Relaxed surfaces of ZnBeSe2 (Pmn21)

Miller indices refer to the conventional cell with roughly a = 3.8 Å, b = 13.2 Å, c = 6.2 Å. A slab's termination, or an adsorbate's site, needn't be the most stable one. Unless it was free, the lattice is the bulk crystal's, which may come from another functional.

A (100) slab (12 Be, 24 Se and 12 Zn atoms), relaxed in r2SCAN:
48
Lattice="6.2862 0 0 0 13.2827 0 0 0 23.4473" pbc="T T F"
Se 0.757 0.762 6.683
Se 4.167 2.96 6.745
Se 3.872 9.356 6.946
Se 1.029 6.933 7.047
Zn 3.03 0.955 7.286
Be 6.154 2.562 7.434
Zn 6.149 8.953 7.414
Be 3.036 7.493 7.586
Se 3.965 12.561 8.75
Zn 0.106 12.838 8.681
Zn 3.277 3.931 8.771
Be 3.233 10.411 8.8
Se 0.995 10.551 8.803
Se 0.8 3.881 8.938
Be 0.188 6.065 8.906
Se 4.151 6.227 8.975
Se 0.832 0.727 10.729
Zn 3.257 0.499 10.76
Be 0.103 2.832 10.82
Se 4.154 2.768 10.752
Se 1 7.041 10.789
Be 3.296 7.221 10.822
Zn 0.107 9.355 10.769
Se 3.929 9.402 10.751
Be 0.153 6.062 12.625
Be 3.246 10.451 12.628
Se 0.786 3.881 12.696
Zn 3.25 3.927 12.678
Se 4.143 6.242 12.658
Se 1.011 10.515 12.695
Se 3.975 12.556 12.718
Zn 0.114 12.783 12.688
Se 1.008 7.056 14.472
Be 3.331 7.218 14.541
Se 3.943 9.401 14.509
Se 4.139 2.732 14.644
Be 0.09 2.871 14.647
Se 0.822 0.722 14.697
Zn 0.134 9.351 14.676
Zn 3.249 0.445 14.766
Be 6.18 5.789 15.862
Zn 3.006 4.33 16.033
Be 3.011 10.721 16.014
Zn 6.173 12.328 16.161
Se 4.172 6.35 16.4
Se 0.729 3.927 16.501
Se 1.024 10.323 16.703
Se 3.9 12.521 16.764

A (110) slab (12 Be, 24 Se and 12 Zn atoms), relaxed in r2SCAN:
48
Lattice="6.2862 0 0 0 13.8164 0 0 0 24.5783" pbc="T T F"
Se 0.714 4.844 6.972
Zn 2.978 5.126 7.531
Se 0.705 1.25 7.584
Se 4.17 7.154 7.736
Be 6.179 6.463 8.099
Zn 2.92 1.169 8.255
Be 0.148 3.231 8.431
Se 4.152 3.211 8.41
Se 1.002 11.089 8.501
Se 4.006 13.09 9.248
Zn 0.208 13.296 9.159
Be 2.951 11.194 9.288
Se 1.002 7.329 9.774
Be 3.324 7.484 9.756
Zn 0.134 9.624 10.201
Se 3.941 9.582 10.398
Se 0.797 3.75 10.588
Zn 3.26 3.821 10.639
Be 0.161 5.829 11.252
Se 4.151 6.024 11.288
Se 0.846 0.167 11.465
Zn 3.275 13.773 11.526
Se 4.165 2.132 12.133
Be 0.116 2.196 12.064
Se 1.022 10.114 12.445
Be 3.259 10.05 12.514
Se 3.989 12.08 13.113
Zn 0.132 12.289 13.052
Se 1.008 6.223 13.29
Be 3.305 6.417 13.326
Zn 0.117 8.425 13.939
Se 3.94 8.496 13.99
Se 0.798 2.665 14.18
Zn 3.277 2.622 14.377
Be 0.181 4.762 14.822
Se 4.145 4.917 14.805
Be 6.094 1.053 15.29
Se 0.863 12.973 15.331
Zn 3.351 12.766 15.419
Se 4.145 1.158 16.078
Be 3.291 9.015 16.147
Se 1.009 9.036 16.169
Zn 6.063 11.077 16.324
Be 3.036 5.783 16.48
Se 1.026 5.092 16.842
Zn 6.121 7.121 17.047
Se 3.848 10.996 16.994
Se 3.857 7.402 17.606

A (120) slab (16 Be, 32 Se and 16 Zn atoms), relaxed in r2SCAN:
64
Lattice="6.2862 0 0 0 15.3062 0 0 0 25.1206" pbc="T T F"
Se 0.687 3.581 6.821
Se 0.963 14.771 6.771
Se 0.675 7.198 7.068
Se 0.984 10.757 7.064
Zn 2.905 3.334 7.431
Be 2.909 14.693 7.541
Zn 2.926 7.282 7.618
Be 2.966 10.953 7.749
Se 3.986 1.243 7.916
Zn 0.192 1.474 7.912
Zn 0.195 12.84 8.013
Be 0.147 5.314 8.124
Se 4.147 5.281 8.079
Be 0.226 9.023 8.232
Se 3.945 12.855 8.206
Se 4.14 9.216 8.376
Zn 3.247 1.397 10.284
Se 0.828 1.608 10.312
Se 0.79 5.279 10.342
Se 1.003 12.902 10.349
Zn 3.246 5.352 10.385
Se 0.998 8.93 10.379
Be 3.228 12.824 10.403
Be 3.282 9.102 10.495
Se 4.165 3.349 11.4
Be 0.114 3.414 11.415
Se 3.986 14.664 11.373
Zn 0.121 14.88 11.429
Be 0.159 7.142 11.454
Zn 0.11 10.939 11.462
Se 3.939 10.987 11.531
Se 4.147 7.315 11.562
Se 0.796 3.374 13.589
Se 1.004 7.046 13.558
Zn 3.253 3.423 13.659
Be 3.302 7.219 13.667
Be 3.257 10.948 13.706
Se 1.022 11.013 13.72
Zn 3.265 14.788 13.691
Se 0.843 15.003 13.747
Be 0.139 5.259 14.626
Be 0.085 1.538 14.717
Se 4.141 5.431 14.742
Zn 0.103 9.009 14.736
Se 4.147 1.459 14.772
Se 3.933 9.082 14.778
Se 3.971 12.754 14.809
Zn 0.104 12.965 14.837
Se 0.997 5.146 16.744
Se 0.802 1.506 16.914
Be 3.369 5.338 16.889
Be 3.29 9.047 16.997
Se 1.003 9.08 17.042
Zn 3.338 1.521 17.108
Zn 3.335 12.888 17.209
Se 0.843 13.118 17.204
Be 6.109 3.408 17.372
Zn 6.07 7.079 17.502
Be 6.052 14.974 17.58
Zn 6.048 11.028 17.69
Se 4.127 3.604 18.057
Se 3.819 7.164 18.052
Se 3.83 10.781 18.3
Se 4.106 14.896 18.35

A (160) slab (24 Be, 48 Se and 24 Zn atoms), relaxed in r2SCAN with the first 32 atoms held:
96
Lattice="6.2862 0 0 0 26.402 0 0 0 23.8892" pbc="T T F"
Se 0.957 8.458 10.831
Se 3.943 19.439 10.796
Zn 0.059 12.893 10.89
Se 3.894 12.927 10.949
Be 3.196 15.096 10.894
Se 0.75 1.972 11.027
Be 0.107 6.339 10.97
Be 3.25 8.56 11.005
Se 0.972 15.14 10.97
Zn 0.063 19.563 11.01
Zn 3.206 21.738 10.966
Se 4.115 26.161 11.006
Zn 3.202 2.006 11.086
Se 4.1 6.441 11.145
Be 0.053 26.205 11.082
Se 0.799 21.862 11.18
Se 0.957 5.172 12.745
Se 3.943 16.152 12.71
Zn 0.059 9.606 12.803
Be 3.196 11.809 12.808
Be 0.107 3.053 12.884
Be 3.25 5.273 12.919
Se 3.894 9.64 12.862
Se 0.972 11.853 12.883
Zn 0.063 16.276 12.923
Zn 3.206 18.451 12.879
Se 4.115 22.875 12.919
Se 0.75 25.087 12.941
Be 0.053 22.919 12.995
Zn 3.202 25.122 13
Se 4.1 3.154 13.058
Se 0.799 18.575 13.093
Se 3.875 26.078 6.78
Se 4.109 6.278 6.993
Se 0.98 14.859 7.036
Se 0.983 21.891 6.973
Se 0.718 2.327 7.126
Se 0.693 8.528 7.139
Se 3.834 19.451 7.085
Se 4.115 12.845 7.302
Zn 2.952 1.713 7.528
Zn 6.105 19.918 7.53
Zn 6.026 0.228 7.568
Zn 2.99 8.251 7.639
Be 2.955 21.351 7.593
Be 6.095 6.654 7.696
Be 6.224 13.106 7.699
Be 3.02 14.655 7.701
Zn 0.075 16.121 8.903
Be 3.19 18.395 8.937
Se 3.952 22.791 8.885
Zn 3.228 25.14 8.926
Be 0.11 9.541 9.023
Se 0.97 11.653 8.958
Se 3.896 16.187 9.009
Se 0.95 18.407 9.023
Zn 0.122 22.869 9.026
Be 0.077 3.093 9.104
Se 4.112 3.096 9.112
Se 0.761 5.272 9.125
Zn 3.249 5.373 9.074
Be 3.279 11.805 9.083
Se 4.103 9.689 9.234
Se 0.792 25.215 9.213
Se 0.96 1.924 14.655
Se 3.935 12.799 14.676
Zn 0.106 6.239 14.816
Se 3.904 6.34 14.764
Se 0.969 8.516 14.777
Be 3.22 8.519 14.785
Be 0.136 26.209 14.806
Be 3.253 2.071 14.866
Zn 3.266 15.146 14.863
Se 4.093 19.607 14.866
Se 0.753 21.828 14.88
Se 4.113 26.362 14.931
Zn 0.085 12.875 14.963
Se 0.808 15.224 15.004
Be 0.047 19.619 14.953
Zn 3.218 21.894 14.986
Be 2.952 4.958 16.193
Be 6.163 23.36 16.188
Be 3.081 24.908 16.19
Zn 6.133 3.361 16.25
Zn 2.883 11.384 16.321
Be 6.099 16.663 16.297
Zn 6.095 9.899 16.361
Zn 2.962 18.096 16.359
Se 0.972 25.169 16.588
Se 3.836 3.084 16.75
Se 3.861 9.286 16.763
Se 0.691 18.563 16.805
Se 0.966 5.334 16.896
Se 4.126 16.123 16.916
Se 4.123 23.155 16.853
Se 0.732 11.937 17.109
